Relaxed surfaces of ScRh2In (P4/mmm)

Miller indices refer to the conventional cell with roughly a = 4.4 Å, c = 3.4 Å. A slab's termination, or an adsorbate's site, needn't be the most stable one. Unless it was free, the lattice is the bulk crystal's, which may come from another functional.

A (111) slab (7 In, 14 Rh and 7 Sc atoms), relaxed in r2SCAN:
28
Lattice="5.5431 0 0 2.0716 5.1415 0 0 0 28.6282" pbc="T T F"
In 3.8 2.566 7.262
Sc 7.59 5.125 7.459
Rh 6.56 2.632 7.6
Rh 4.893 5.102 7.6
Rh 4.502 1.184 9.732
Rh 2.781 3.734 9.732
Sc 5.522 3.729 9.715
In 1.723 1.163 9.754
Sc 3.471 2.344 12.022
Rh 6.244 2.341 12.047
Rh 4.504 4.916 12.047
In 7.275 4.912 12.009
Sc 1.4 0.945 14.314
Rh 4.172 0.945 14.314
Rh 2.436 3.516 14.314
In 5.207 3.516 14.314
In 3.14 2.12 16.619
Rh 5.91 2.116 16.582
Rh 4.171 4.692 16.582
Sc 6.944 4.689 16.606
In 1.077 0.727 18.874
Rh 3.841 0.707 18.897
Rh 2.091 3.298 18.897
Sc 4.892 3.303 18.913
Rh 5.522 1.931 21.028
Rh 3.854 4.4 21.028
Sc 2.825 1.907 21.169
In 6.615 4.466 21.367

A (100) slab (4 In, 8 Rh and 4 Sc atoms), relaxed in r2SCAN with the first 8 atoms held:
16
Lattice="3.3887 0 0 0 4.3867 0 0 0 30.2535" pbc="T T F"
Sc 0 0 11.837
Rh 1.694 2.193 11.837
Rh 1.694 0 14.03
In 0 2.193 14.03
Sc 0 0 16.223
Rh 1.694 2.193 16.223
Rh 1.694 0 18.417
In 0 2.193 18.417
Sc 0 0 7.443
Rh 1.694 2.193 7.559
Rh 1.694 0 9.627
In 0 2.193 9.664
Rh 1.694 2.193 20.596
Sc 0 0 20.658
Rh 1.694 0 22.698
In 0 2.193 22.927

A (101) slab (12 In, 24 Rh and 12 Sc atoms), relaxed in r2SCAN:
48
Lattice="5.5431 0 0 0 8.7734 0 0 0 30.9903" pbc="T T F"
Sc 0.131 0 7.627
Rh 2.815 0 7.816
In 3.871 2.319 8.641
In 3.871 6.455 8.641
Rh 1.081 2.081 8.892
Rh 1.081 6.693 8.892
Sc 2.046 4.387 10.057
Rh 4.831 4.387 10.15
Sc 2.135 0 10.206
Rh 4.849 0 10.18
In 0.345 2.197 11.482
Rh 3.124 2.224 11.472
Rh 3.124 6.55 11.472
In 0.345 6.576 11.482
Sc 4.15 0 12.831
Rh 1.382 4.387 12.792
Sc 4.149 4.387 12.774
Rh 1.368 0 12.856
In 2.415 2.2 14.149
In 2.415 6.574 14.149
Rh 5.183 2.196 14.161
Rh 5.183 6.578 14.161
Sc 0.674 0 15.507
Rh 3.443 0 15.5
Sc 0.669 4.387 15.484
Rh 3.443 4.387 15.491
Rh 1.703 2.191 16.829
In 4.472 2.187 16.841
Rh 1.703 6.582 16.829
In 4.472 6.587 16.841
Rh 5.518 4.387 18.134
Sc 2.738 0 18.217
Rh 5.504 0 18.198
Sc 2.737 4.387 18.159
In 0.998 2.19 19.508
Rh 3.762 2.163 19.519
In 0.998 6.584 19.508
Rh 3.762 6.611 19.519
Rh 2.056 0 20.84
Rh 2.037 4.387 20.81
Sc 4.751 4.387 20.784
Sc 4.84 0 20.933
Rh 0.262 2.306 22.098
Rh 0.262 6.468 22.098
In 3.015 2.068 22.349
In 3.015 6.706 22.349
Rh 4.072 4.387 23.175
Sc 1.212 4.387 23.363

A (211) slab (14 In, 28 Rh and 14 Sc atoms), relaxed in r2SCAN:
56
Lattice="5.5431 0 0 -2.7431 13.8578 0 0 0 26.7846" pbc="T T F"
In -0.942 13.494 7.437
Rh 1.783 13.33 7.693
Sc 2.779 11.102 8.335
Sc 1.404 4.228 8.413
Rh 4.253 4.174 8.502
Rh 0.042 11.113 8.479
In 5.191 1.72 9
In 1.039 8.596 8.952
Rh 2.392 1.786 9.18
Rh 3.786 8.668 9.283
Rh 2.067 6.247 9.932
Sc -0.739 6.261 9.896
Rh -2.033 13.17 10.035
Sc 0.727 13.168 10.024
Rh 0.375 3.79 10.836
In 3.128 3.817 10.886
In -1.025 10.747 10.886
Rh 1.756 10.709 10.872
Sc 2.788 8.313 11.648
Sc 1.395 1.38 11.671
Rh 4.196 1.392 11.708
Rh 0.054 8.305 11.666
In 1.057 5.879 12.506
Rh 3.842 5.88 12.524
Rh -0.315 12.822 12.58
In 2.457 12.808 12.572
Sc -0.672 3.45 13.392
Rh 2.1 3.45 13.392
Rh -2.043 10.379 13.392
Sc 0.728 10.379 13.392
Rh 1.772 7.936 14.205
In -1 7.951 14.213
Rh 0.358 1.02 14.261
In 3.143 1.022 14.279
Rh 0.004 5.509 15.076
Sc 2.805 5.52 15.114
Sc -1.331 12.445 15.137
Rh 1.403 12.453 15.119
In 1.072 3.083 15.899
Rh 3.825 3.11 15.949
Rh -0.299 10.049 15.913
In 2.482 10.011 15.898
Rh 3.49 7.588 16.749
Sc 0.73 7.591 16.761
Sc 4.939 0.639 16.888
Rh 2.133 0.654 16.853
Rh -2.329 12.09 17.501
Rh 1.808 5.115 17.604
In -0.991 5.18 17.784
In 0.418 12.162 17.833
Rh -0.053 2.727 18.283
Rh 1.415 9.645 18.306
Sc 2.796 2.672 18.372
Sc -1.322 9.657 18.45
Rh -0.327 7.429 19.092
In 2.399 7.264 19.347
